Relaxed structures from a DFT study of a Ga dangling bond (backed by three N) near the interface of Al2O3 on Al0.25Ga0.75N(0001)

They can include metastable forms and reference structures, such as a clean host or a free molecule. Learned potentials proposed many of the starting structures, and made any amorphous part.

A reaction's end (Al71ClGa56H4N75O79, net moment 1 μB), relaxed in r2SCAN:
286
Lattice="11.4785 0 0 -0.4415 11.47 0 -0.3357 -0.4538 23.5157" pbc="T T T"
N 3.495 0.892 0.018
N 5.578 3.183 0.039
N 8.722 2.404 0.145
N 2.529 4.005 0.122
N 10.947 4.801 0.114
N 7.843 5.5 0.064
N 0.801 10.095 0.059
N 0.355 1.688 0.192
N 4.712 6.295 0.2
N 6.922 8.599 0.183
N 6.536 0.169 0.314
N 1.734 7.084 0.273
N 10.04 7.849 0.322
N 3.95 9.332 0.256
N 9.114 10.927 0.325
Al 5.175 1.464 0.725
Ga 2.181 2.184 0.717
Ga 10.473 3.011 0.743
Ga 7.348 3.724 0.682
Ga 4.322 4.469 0.762
Ga 1.218 5.258 0.801
Ga 9.568 6.005 0.806
Ga 6.539 6.768 0.775
Al 3.485 7.576 0.84
Ga 0.354 8.355 0.845
Ga 2.565 10.627 0.753
Ga 10.956 11.344 0.8
Al 8.282 0.725 0.874
Ga 8.667 9.097 0.894
Al 5.666 9.841 0.857
N 5.165 1.396 2.67
N 2.146 2.172 2.693
N 10.508 2.973 2.699
N 7.393 3.729 2.683
N 4.309 4.493 2.723
N 6.516 6.799 2.731
N 3.39 7.56 2.728
N 5.655 9.895 2.744
N 2.545 10.671 2.713
N 10.943 11.375 2.744
N 8.234 0.686 2.754
N 1.232 5.306 2.754
N 9.605 6.015 2.76
N 0.388 8.307 2.786
N 8.719 9.093 2.811
Al 6.496 0.186 3.333
Al 3.434 0.934 3.325
Ga 0.359 1.703 3.344
Ga 8.728 2.479 3.346
Ga 5.633 3.198 3.312
Ga 2.541 3.979 3.336
Ga 4.745 6.285 3.346
Ga 3.86 9.365 3.336
Ga 10.943 4.749 3.374
Ga 7.825 5.504 3.353
Al 1.675 7.046 3.369
Ga 10.064 7.807 3.373
Ga 6.945 8.579 3.394
Ga 0.802 10.116 3.385
Ga 9.157 10.894 3.383
N 6.51 0.178 5.235
N 3.392 0.896 5.241
N 0.304 1.726 5.303
N 8.775 2.477 5.309
N 5.638 3.219 5.271
N 2.536 3.979 5.29
N 10.919 4.705 5.335
N 7.803 5.543 5.309
N 4.787 6.315 5.305
N 1.654 7.035 5.267
N 10.029 7.835 5.324
N 6.98 8.557 5.344
N 3.826 9.385 5.287
N 0.818 10.125 5.33
N 9.163 10.838 5.339
Ga 11.387 -0.08 5.941
Ga 8.276 0.681 5.911
Ga 5.159 1.435 5.88
Ga 2.09 2.194 5.935
Al 10.496 2.959 5.94
Ga 7.407 3.734 5.912
Ga 4.311 4.508 5.884
Ga 1.213 5.255 5.945
Ga 9.598 6.024 5.915
Al 6.522 6.803 5.904
Ga 3.418 7.579 5.906
Ga 0.339 8.328 5.93
Al 8.725 9.078 5.911
Ga 5.62 9.859 5.893
Al 2.541 10.632 5.913
N 5.136 1.456 7.826
N 4.263 4.495 7.827
N 6.525 6.803 7.794
N 8.742 9.081 7.804
N 5.566 9.858 7.838
N 2.555 10.608 7.814
N -0.058 -0.046 7.896
N 8.271 0.701 7.88
N 2.05 2.232 7.913
N 10.486 2.905 7.855
N 7.433 3.696 7.872
N 1.241 5.224 7.923
N 9.609 6.008 7.86
N 3.418 7.617 7.858
N 0.337 8.319 7.879
Ga 6.457 0.181 8.437
Al 8.743 2.448 8.45
Ga 5.619 3.235 8.433
Ga 4.746 6.3 8.408
Ga 6.951 8.616 8.432
Ga 9.202 10.862 8.441
Ga 3.38 0.921 8.502
Al 0.325 1.693 8.529
Al 2.565 3.971 8.475
Ga 10.899 4.72 8.507
Ga 7.833 5.522 8.47
Ga 1.666 7.054 8.503
Ga 10.051 7.788 8.501
Al 3.836 9.371 8.459
Ga 0.798 10.098 8.535
N 4.755 6.279 10.328
N 6.401 0.195 10.384
N 8.769 2.438 10.365
N 5.601 3.268 10.374
N 2.649 3.985 10.387
N 7.805 5.528 10.424
N 10.052 7.755 10.446
N 6.923 8.698 10.369
N 3.823 9.405 10.351
N 9.214 10.856 10.378
N 3.353 0.89 10.476
N 0.305 1.702 10.471
N 10.861 4.692 10.483
N 1.673 7.032 10.475
N 0.824 10.062 10.502
Ga 8.243 0.631 10.832
Ga 7.398 3.71 10.931
Ga 1.225 5.203 10.891
Ga 5.105 1.513 11.018
Al 4.38 4.563 10.983
Ga 6.488 6.863 10.952
Ga 3.474 7.592 10.977
Ga 8.736 9.1 11.001
Al 5.564 9.9 10.982
Ga 2.08 2.235 11.062
Al 10.46 2.926 11.062
Al 2.533 10.6 11.118
Ga -0.091 -0.159 11.193
Ga 9.533 6.014 11.185
Ga 0.325 8.266 11.151
H 10.427 0.646 12.633
O 4.765 4.754 12.741
O 1.186 4.998 12.725
O 6.565 7.345 12.718
O 5.195 9.844 12.701
O 4.737 2.018 12.849
O 7.367 3.334 12.759
O 3.827 7.428 12.784
O 9.102 8.897 12.811
Cl 7.969 -0.053 12.896
O 10.41 3.035 12.887
O 2.569 10.803 12.916
O 1.873 2.431 12.988
O 8.99 6.111 13.021
O -0.195 10.637 13.002
O 0.25 7.866 13.051
Al 8.12 7.642 13.545
Al 5.703 3.38 13.621
Al 0.534 3.577 13.68
Al 5.264 8.273 13.693
Al 8.793 2.91 13.809
Al 3.986 5.99 13.819
Al 0.867 6.38 13.79
Al 4.142 10.741 13.854
Al 3.321 2.167 13.989
Al 10.565 9.146 13.978
Al 1.149 11.143 14.213
O -0.342 5.382 14.615
O 2.412 6.153 14.687
O 6.957 8.57 14.744
O 5.543 0.406 14.839
O 4.136 3.56 14.835
Al 9.358 5.758 14.812
O 8.782 1.457 14.854
O 5.096 6.77 14.918
O 4.221 9.304 14.885
O 3.102 0.691 15.005
O 9.628 7.63 15.005
O 0.451 0.809 15.066
O 6.683 2.948 15.09
O 9.042 4.03 15.082
O 9.483 10.207 15.123
O 0.77 9.644 15.154
Al 10.191 0.453 15.345
Al 7.059 1.116 15.443
O 0.866 3.358 15.412
O 7.529 5.89 15.534
Al 7.998 9.561 15.831
Al 6.502 7.255 16.011
Al 7.51 4.171 16.19
Al -0.115 4.751 16.343
Al 4.526 0.763 16.368
O 7.273 11.028 16.407
Al 2.358 6.349 16.452
Al 0.59 1.929 16.579
Al 4.364 3.874 16.584
Al 4.023 9.039 16.578
O 9.753 5.727 16.841
O 2.516 8.098 16.769
Al 0.998 9.121 16.805
O 10.406 1.201 16.904
O 0.749 6.13 16.927
Al 9.643 7.506 16.937
O 6.159 1.361 17.047
O 7.983 8.199 16.981
O 3.822 2.28 17.126
O 5.941 4.44 17.232
O 5.31 7.955 17.227
O 3.285 5.118 17.305
O 10.814 8.799 17.327
O 3.957 10.673 17.313
O -0.205 3.41 17.553
O 8.507 3.71 17.666
Al 7.171 0.307 17.936
O 1.551 1.339 18.023
Al 9.628 2.387 17.958
O 1.584 9.821 18.384
Al 9.084 5.257 18.563
O 8.488 1.128 18.661
Al 3.258 2.238 18.804
O 9.725 7.146 18.89
Al 5.076 7.589 18.95
Al 10.282 9.218 19.006
Al 1.535 -0.076 19.128
Al 5.892 4.554 19.054
O 5.911 10.718 19.091
O 2.104 3.603 19.216
O 8.687 10.04 19.206
Al 4.098 10.582 19.228
O -0.617 10.929 19.223
Al 0.279 3.379 19.345
Al 2.934 5.225 19.252
O 4.656 5.929 19.316
O 3.757 8.742 19.274
O 1.702 6.571 19.375
O 3.419 0.538 19.49
O 10.559 2.081 19.506
O 4.784 3.202 19.526
O 10.648 4.858 19.495
Al 1.962 8.373 19.537
Al 9.856 0.405 19.562
O 7.531 5.131 19.574
Al -0.17 6.585 19.695
Al 7.116 9.611 19.718
O 6.508 8.016 19.802
O 0.136 8.436 19.966
O 1.599 -0.337 21.036
O 6.708 1.997 21.215
O 0.546 3.54 21.225
O 3.045 5.043 21.179
O 4.001 10.538 21.204
O 9.291 0.533 21.29
O 3.406 2.214 21.437
Al 5.221 2.858 21.41
O 5.793 4.68 21.42
O 2.06 8.595 21.355
O 8.931 3.773 21.47
Al 7.588 5.05 21.511
O 10.823 6.294 21.462
O 7.233 9.681 21.492
Al 3.197 0.386 21.554
O 8.018 6.845 21.605
O 4.828 7.563 21.596
O 10.017 9.2 21.611
Al 0.48 9.522 21.628
Al 10.589 4.472 21.715
Al 8.33 2.041 21.761
Al 2.238 3.562 21.756
Al 4.47 5.817 21.848
Al 6.627 7.997 21.751
Al 3.68 8.928 21.908
Al 9.628 7.463 22.009
Al 8.745 10.401 22.021
H 0.013 1.211 22.685
H 6.225 -0.303 22.803
H 1.363 6.65 22.767

A reaction's end (Al71ClGa56H3N75O79), relaxed in r2SCAN:
285
Lattice="11.4785 0 0 -0.4415 11.47 0 -0.3357 -0.4538 23.5157" pbc="T T T"
N 3.496 0.89 0.018
N 5.58 3.181 0.041
N 8.723 2.402 0.146
N 2.53 4.004 0.123
N 10.949 4.799 0.115
N 7.844 5.498 0.066
N 0.802 10.092 0.06
N 0.357 1.686 0.193
N 4.713 6.293 0.201
N 6.922 8.597 0.183
N 6.537 0.167 0.315
N 1.736 7.082 0.274
N 10.04 7.846 0.323
N 3.95 9.33 0.256
N 9.115 10.925 0.326
Al 5.177 1.462 0.726
Ga 2.183 2.182 0.718
Ga 10.474 3.009 0.744
Ga 7.35 3.722 0.682
Ga 4.323 4.467 0.764
Ga 1.219 5.256 0.803
Ga 9.569 6.003 0.807
Ga 6.54 6.766 0.776
Al 3.486 7.574 0.841
Ga 0.355 8.353 0.846
Ga 2.567 10.626 0.754
Ga 10.957 11.342 0.801
Al 8.284 0.723 0.875
Ga 8.668 9.095 0.894
Al 5.667 9.839 0.858
N 5.168 1.393 2.671
N 2.148 2.169 2.694
N 10.511 2.969 2.7
N 7.395 3.726 2.685
N 4.311 4.49 2.725
N 6.519 6.796 2.732
N 3.393 7.556 2.729
N 5.657 9.892 2.744
N 2.548 10.668 2.715
N 10.945 11.372 2.746
N 8.236 0.683 2.756
N 1.234 5.302 2.756
N 9.607 6.012 2.762
N 0.391 8.304 2.788
N 8.722 9.09 2.812
Al 6.499 0.183 3.334
Al 3.437 0.931 3.327
Ga 0.362 1.699 3.346
Ga 8.731 2.475 3.348
Ga 5.635 3.195 3.313
Ga 2.543 3.975 3.338
Ga 4.748 6.282 3.348
Ga 3.863 9.362 3.337
Ga 10.945 4.745 3.376
Ga 7.828 5.501 3.354
Al 1.678 7.042 3.37
Ga 10.066 7.804 3.375
Ga 6.948 8.576 3.396
Ga 0.805 10.113 3.386
Ga 9.16 10.891 3.385
N 6.514 0.175 5.237
N 3.395 0.893 5.244
N 0.308 1.721 5.306
N 8.779 2.473 5.312
N 5.641 3.215 5.273
N 2.539 3.973 5.294
N 10.922 4.7 5.338
N 7.807 5.539 5.31
N 4.791 6.311 5.307
N 1.658 7.029 5.269
N 10.032 7.831 5.326
N 6.984 8.553 5.346
N 3.83 9.381 5.288
N 0.822 10.12 5.333
N 9.168 10.834 5.341
Ga -0.087 -0.084 5.944
Ga 8.28 0.676 5.914
Ga 5.163 1.431 5.881
Ga 2.092 2.189 5.94
Al 10.501 2.954 5.944
Ga 7.41 3.73 5.913
Ga 4.314 4.504 5.886
Ga 1.217 5.25 5.947
Ga 9.602 6.019 5.917
Al 6.526 6.8 5.906
Ga 3.422 7.575 5.908
Ga 0.342 8.322 5.93
Al 8.729 9.075 5.915
Ga 5.625 9.855 5.894
Al 2.546 10.628 5.914
N 5.141 1.452 7.828
N 4.266 4.49 7.83
N 6.53 6.8 7.796
N 8.748 9.079 7.809
N 5.572 9.855 7.838
N 2.563 10.602 7.815
N -0.05 -0.054 7.901
N 8.278 0.696 7.885
N 2.051 2.224 7.921
N 10.493 2.898 7.86
N 7.436 3.693 7.872
N 1.244 5.217 7.926
N 9.613 6.002 7.862
N 3.424 7.612 7.86
N 0.343 8.31 7.879
Ga 6.463 0.177 8.439
Al 8.746 2.446 8.45
Ga 5.623 3.231 8.436
Ga 4.752 6.295 8.411
Ga 6.956 8.613 8.435
Ga 3.385 0.916 8.504
Al 0.327 1.683 8.541
Al 2.568 3.964 8.479
Ga 10.902 4.713 8.51
Ga 7.836 5.519 8.472
Ga 1.672 7.045 8.504
Ga 10.055 7.783 8.502
Al 3.844 9.366 8.46
Ga 0.807 10.087 8.531
Ga 9.211 10.859 8.45
N 4.762 6.275 10.33
N 6.409 0.193 10.386
N 8.771 2.44 10.361
N 5.605 3.264 10.376
N 2.651 3.974 10.392
N 7.807 5.526 10.425
N 10.057 7.752 10.446
N 6.932 8.7 10.371
N 3.837 9.4 10.352
N 9.235 10.863 10.393
N 3.359 0.883 10.477
N 0.297 1.676 10.496
N 10.864 4.683 10.487
N 1.681 7.019 10.476
N 0.844 10.038 10.497
Ga 8.249 0.634 10.826
Ga 7.401 3.708 10.935
Ga 1.228 5.192 10.895
Ga 5.111 1.51 11.02
Al 4.383 4.559 10.986
Ga 6.494 6.864 10.958
Ga 3.482 7.588 10.975
Ga 8.744 9.103 11.001
Al 5.573 9.901 10.988
Ga 2.081 2.223 11.069
Al 10.459 2.919 11.067
Ga 0.333 8.25 11.147
Al 2.546 10.59 11.116
Ga -0.06 -0.191 11.186
Ga 9.534 6.011 11.185
O 4.765 4.757 12.744
O 1.167 4.986 12.727
O 6.575 7.357 12.721
O 5.212 9.871 12.708
O 4.74 2.017 12.848
O 7.368 3.334 12.762
O 3.84 7.442 12.78
O 9.106 8.91 12.81
Cl 8.043 0.007 12.9
O 10.41 2.974 12.892
O 2.562 10.799 12.909
O 1.876 2.42 12.993
O 8.991 6.115 13.016
O 0.251 7.878 13.048
O -0.251 10.728 12.989
Al 5.704 3.381 13.624
Al 8.133 7.653 13.553
Al 0.529 3.558 13.681
Al 5.274 8.29 13.695
Al 8.789 2.891 13.816
Al 3.989 6.005 13.814
Al 0.856 6.38 13.786
Al 4.135 10.756 13.858
Al 3.327 2.166 13.991
Al 10.571 9.191 13.958
Al 1.129 11.164 14.184
O -0.35 5.386 14.614
O 2.41 6.158 14.673
O 6.956 8.579 14.747
O 5.548 0.412 14.845
O 4.14 3.555 14.836
Al 9.351 5.758 14.808
O 8.785 1.465 14.902
O 5.096 6.78 14.917
O 4.221 9.314 14.883
O 3.11 0.682 14.993
O 9.609 7.63 15.001
O 0.453 0.821 15.08
O 6.685 2.947 15.091
O 9.039 4.031 15.073
O 0.744 9.659 15.128
O 9.478 10.213 15.128
Al 10.197 0.454 15.363
O 0.865 3.364 15.415
Al 7.059 1.119 15.459
O 7.524 5.889 15.535
Al 7.996 9.564 15.839
Al 6.501 7.258 16.011
Al 7.51 4.171 16.189
Al -0.118 4.755 16.34
Al 4.528 0.765 16.372
Al 2.356 6.355 16.44
O 7.266 11.025 16.422
Al 0.592 1.935 16.589
Al 4.362 3.876 16.583
Al 4.021 9.043 16.574
O 2.508 8.108 16.747
O 9.751 5.726 16.84
Al 0.99 9.131 16.782
O 10.418 1.189 16.929
O 0.748 6.135 16.918
Al 9.639 7.506 16.929
O 7.978 8.198 16.986
O 6.157 1.365 17.059
O 3.817 2.282 17.124
O 5.939 4.438 17.232
O 5.304 7.957 17.226
O 3.283 5.125 17.298
O 10.81 8.801 17.316
O 3.958 10.675 17.314
O -0.207 3.414 17.554
O 8.507 3.71 17.665
Al 7.169 0.309 17.947
O 1.554 1.346 18.034
Al 9.627 2.387 17.961
O 1.578 9.823 18.37
Al 9.083 5.258 18.562
O 8.486 1.132 18.669
Al 3.255 2.238 18.805
O 9.725 7.149 18.887
Al 5.073 7.589 18.948
Al 10.283 9.219 18.997
Al 1.535 -0.077 19.128
Al 5.891 4.553 19.053
O 5.911 10.717 19.099
O 2.104 3.608 19.213
Al 2.932 5.229 19.248
O 8.688 10.04 19.204
Al 4.099 10.582 19.229
O -0.616 10.929 19.224
Al 0.279 3.381 19.346
O 4.654 5.928 19.314
O 3.752 8.743 19.269
O 1.699 6.574 19.369
O 3.42 0.536 19.491
O 10.559 2.085 19.51
O 4.784 3.2 19.526
O 10.647 4.86 19.495
Al 1.957 8.376 19.529
Al 9.858 0.407 19.562
O 7.531 5.13 19.573
Al -0.172 6.587 19.694
Al 7.119 9.607 19.717
O 6.505 8.014 19.802
O 0.135 8.439 19.961
O 1.6 -0.339 21.035
O 6.709 1.997 21.216
O 0.548 3.542 21.226
O 3.043 5.046 21.179
O 4 10.534 21.205
O 9.293 0.531 21.291
O 3.405 2.214 21.437
Al 5.222 2.857 21.408
O 5.793 4.679 21.42
O 2.058 8.594 21.351
O 8.932 3.773 21.471
Al 7.588 5.049 21.51
O 10.824 6.295 21.462
O 7.237 9.677 21.491
Al 3.197 0.384 21.554
O 8.018 6.843 21.605
O 4.827 7.562 21.596
O 10.019 9.198 21.614
Al 0.479 9.521 21.627
Al 10.59 4.473 21.715
Al 8.332 2.04 21.761
Al 2.239 3.563 21.757
Al 4.47 5.816 21.848
Al 6.627 7.995 21.751
Al 3.678 8.925 21.907
Al 9.628 7.462 22.011
Al 8.747 10.399 22.021
H 0.015 1.209 22.687
H 6.227 -0.305 22.804
H 1.365 6.648 22.769

A reaction's end (Al71ClGa56H4N75O79, net moment 1 μB), relaxed in HSE06:
286
Lattice="11.4785 0 0 -0.4415 11.47 0 -0.3357 -0.4538 23.5157" pbc="T T T"
N 3.49 0.889 0.018
N 5.574 3.184 0.046
N 2.528 4.003 0.122
N 10.947 4.8 0.118
N 7.839 5.5 0.072
N 0.8 10.096 0.066
N 0.354 1.688 0.204
N 8.72 2.403 0.157
N 4.708 6.296 0.208
N 6.917 8.599 0.189
N 6.532 0.168 0.321
N 1.732 7.087 0.283
N 10.037 7.85 0.326
N 3.945 9.333 0.257
N 9.113 10.926 0.331
Al 5.171 1.464 0.73
Ga 2.181 2.184 0.725
Ga 7.345 3.724 0.689
Ga 10.473 3.011 0.753
Ga 4.317 4.469 0.769
Ga 1.219 5.259 0.804
Ga 9.567 6.006 0.808
Ga 6.535 6.77 0.782
Al 3.483 7.578 0.85
Ga 2.564 10.629 0.761
Ga 10.954 11.345 0.809
Al 8.28 0.723 0.883
Ga 0.351 8.357 0.854
Ga 8.663 9.098 0.9
Al 5.661 9.841 0.864
N 5.163 1.4 2.673
N 2.147 2.176 2.699
N 10.508 2.977 2.706
N 7.389 3.734 2.689
N 4.307 4.498 2.727
N 6.514 6.807 2.735
N 3.39 7.568 2.735
N 5.652 9.899 2.749
N 2.544 10.676 2.721
N 8.234 0.69 2.761
N 1.232 5.309 2.756
N 9.604 6.022 2.761
N 0.385 8.315 2.794
N 8.716 9.098 2.816
N 10.94 11.377 2.751
Al 6.494 0.191 3.338
Al 3.435 0.938 3.336
Ga 5.629 3.2 3.317
Ga 2.541 3.983 3.343
Ga 3.86 9.374 3.347
Ga 0.359 1.704 3.351
Ga 8.727 2.483 3.351
Ga 10.942 4.756 3.375
Ga 7.823 5.512 3.353
Ga 4.745 6.29 3.35
Al 1.673 7.051 3.372
Ga 10.06 7.814 3.382
Ga 6.944 8.587 3.405
Ga 0.801 10.123 3.396
Ga 9.155 10.897 3.392
N 6.513 0.189 5.239
N 3.397 0.906 5.253
N 0.307 1.729 5.307
N 8.775 2.487 5.312
N 5.632 3.222 5.273
N 2.535 3.984 5.295
N 10.92 4.718 5.332
N 7.802 5.558 5.305
N 4.786 6.322 5.307
N 1.656 7.044 5.27
N 10.025 7.848 5.332
N 3.831 9.397 5.298
N 0.815 10.137 5.34
N 9.163 10.848 5.345
N 6.978 8.573 5.355
Ga 8.277 0.691 5.922
Ga 5.168 1.438 5.899
Ga 2.09 2.2 5.942
Al 10.502 2.969 5.933
Ga 7.401 3.748 5.902
Ga 4.31 4.515 5.887
Ga 1.214 5.262 5.945
Ga 9.595 6.034 5.915
Al 6.521 6.817 5.907
Ga 3.42 7.589 5.907
Ga 0.339 8.337 5.931
Al 8.724 9.095 5.929
Ga 5.623 9.88 5.912
Al 2.541 10.642 5.92
Ga 11.38 -0.071 5.96
N 10.503 2.921 7.839
N 7.42 3.724 7.849
N 4.261 4.506 7.828
N 6.522 6.822 7.795
N 8.741 9.11 7.827
N 2.552 10.619 7.82
N -0.07 -0.039 7.918
N 8.279 0.726 7.885
N 5.153 1.456 7.852
N 2.053 2.236 7.92
N 1.245 5.236 7.92
N 9.609 6.02 7.856
N 3.423 7.63 7.857
N 0.34 8.327 7.879
N 5.575 9.893 7.861
Al 8.745 2.487 8.418
Ga 5.619 3.248 8.433
Ga 4.747 6.309 8.409
Ga 6.947 8.632 8.437
Ga 6.496 0.208 8.507
Ga 3.389 0.93 8.509
Al 0.323 1.702 8.535
Al 2.564 3.979 8.474
Ga 10.902 4.731 8.502
Ga 7.831 5.539 8.463
Ga 1.671 7.063 8.498
Ga 10.05 7.801 8.493
Al 3.841 9.386 8.453
Ga 0.795 10.106 8.533
Ga 9.184 10.898 8.501
N 8.786 2.575 10.282
N 4.753 6.288 10.331
N 3.823 9.415 10.342
N 5.598 3.283 10.372
N 2.646 3.986 10.386
N 7.796 5.57 10.414
N 10.055 7.762 10.436
N 6.917 8.717 10.374
N 6.466 0.227 10.475
N 3.363 0.896 10.483
N 0.298 1.695 10.489
N 10.88 4.722 10.475
N 1.682 7.039 10.468
N 0.827 10.054 10.5
N 9.199 10.89 10.456
Ga 7.394 3.751 10.914
Ga 1.234 5.213 10.887
Ga 8.316 0.797 11.038
Ga 5.122 1.524 11.023
Al 10.46 2.956 11.038
Al 4.376 4.569 10.98
Ga 6.482 6.889 10.951
Ga 3.476 7.602 10.969
Ga 8.738 9.101 10.988
Al 5.553 9.922 10.98
Ga 2.08 2.236 11.063
Ga 0.328 8.259 11.136
Al 2.532 10.602 11.104
Ga -0.076 -0.17 11.182
Ga 9.53 6.021 11.169
O 7.345 3.379 12.748
O 4.737 4.741 12.748
O 1.195 4.996 12.722
O 6.56 7.386 12.718
O 5.092 9.874 12.698
O 3.824 7.43 12.779
O 9.148 8.838 12.8
O 4.751 2.003 12.854
O 10.442 3.026 12.862
O 2.492 10.78 12.901
O 1.888 2.426 12.996
O 8.976 6.087 13.014
O 0.265 7.862 13.044
O -0.311 10.728 13.004
Cl 7.318 10.804 13.146
H 8.584 10.945 13.287
Al 5.704 3.372 13.622
Al 8.127 7.615 13.555
Al 8.798 2.865 13.724
Al 0.537 3.576 13.67
Al 5.237 8.279 13.699
Al 3.976 5.994 13.806
Al 0.86 6.368 13.787
Al 4.038 10.759 13.893
Al 3.338 2.144 13.982
Al 10.591 9.123 13.967
Al 1.095 11.127 14.169
O -0.35 5.36 14.599
O 8.769 1.33 14.656
O 2.408 6.143 14.681
O 5.554 0.373 14.841
O 4.152 3.518 14.847
Al 9.343 5.706 14.798
O 6.958 8.518 14.778
O 5.084 6.761 14.912
O 4.201 9.299 14.895
O 3.148 0.626 14.959
O 9.034 3.96 15.046
O 9.616 7.597 15.004
O 0.472 0.783 15.106
O 6.7 2.895 15.08
O 0.733 9.618 15.119
O 9.484 10.187 15.112
Al 10.203 0.44 15.321
Al 7.073 1.073 15.423
O 0.846 3.345 15.408
O 7.522 5.842 15.53
Al 8.009 9.518 15.848
Al 6.495 7.212 16.008
Al 7.516 4.125 16.174
Al -0.118 4.736 16.332
Al 4.558 0.741 16.373
Al 2.355 6.332 16.445
O 7.313 11.011 16.413
Al 0.571 1.934 16.583
Al 4.362 3.846 16.59
Al 4.022 9.018 16.588
O 10.35 1.259 16.839
O 9.749 5.684 16.82
O 2.506 8.086 16.753
Al 0.986 9.099 16.778
O 0.741 6.124 16.9
Al 9.649 7.464 16.926
O 6.186 1.33 17.038
O 7.992 8.162 16.995
O 3.831 2.245 17.132
O 5.94 4.406 17.228
O 5.307 7.927 17.229
O 3.278 5.095 17.301
O 10.805 8.777 17.31
O 3.968 10.655 17.318
O -0.197 3.409 17.563
O 8.502 3.696 17.666
Al 7.192 0.282 17.935
O 1.534 1.333 18.02
Al 9.624 2.386 17.972
O 1.566 9.805 18.36
Al 9.083 5.239 18.562
O 8.5 1.109 18.667
Al 3.263 2.227 18.812
O 9.73 7.103 18.865
Al 5.892 4.54 19.05
Al 5.07 7.579 18.955
Al 10.289 9.216 18.984
Al 1.534 -0.088 19.113
O 5.918 10.704 19.091
O 2.109 3.588 19.225
O 8.693 10.021 19.222
Al 4.1 10.57 19.229
O -0.623 10.927 19.198
Al 0.283 3.367 19.35
Al 2.934 5.213 19.254
O 4.654 5.916 19.307
O 3.745 8.732 19.263
O 1.693 6.559 19.367
O 3.409 0.521 19.481
O 10.565 2.067 19.501
O 4.784 3.194 19.529
O 10.643 4.838 19.505
Al 1.947 8.364 19.526
Al 9.857 0.396 19.578
O 7.529 5.113 19.576
Al -0.18 6.569 19.694
Al 7.119 9.6 19.73
O 6.494 8.015 19.815
O 0.122 8.424 19.956
O 1.592 -0.349 21.024
O 6.708 2.003 21.228
O 0.547 3.535 21.227
O 3.047 5.036 21.179
O 3.99 10.526 21.197
O 9.288 0.528 21.299
O 2.049 8.589 21.346
O 3.405 2.202 21.433
Al 5.22 2.857 21.422
O 5.789 4.678 21.427
O 8.928 3.767 21.481
Al 7.584 5.044 21.518
O 10.81 6.288 21.458
O 7.238 9.671 21.5
Al 3.188 0.375 21.553
O 8.012 6.841 21.608
O 4.819 7.557 21.599
O 10.023 9.197 21.623
Al 0.476 9.518 21.633
Al 10.586 4.467 21.716
Al 8.324 2.039 21.778
Al 2.24 3.555 21.755
Al 6.621 7.992 21.761
Al 4.466 5.811 21.858
Al 3.668 8.921 21.908
Al 9.623 7.459 22.015
Al 8.746 10.394 22.029
H 0.011 1.213 22.701
H 6.224 -0.305 22.813
H 1.365 6.657 22.78
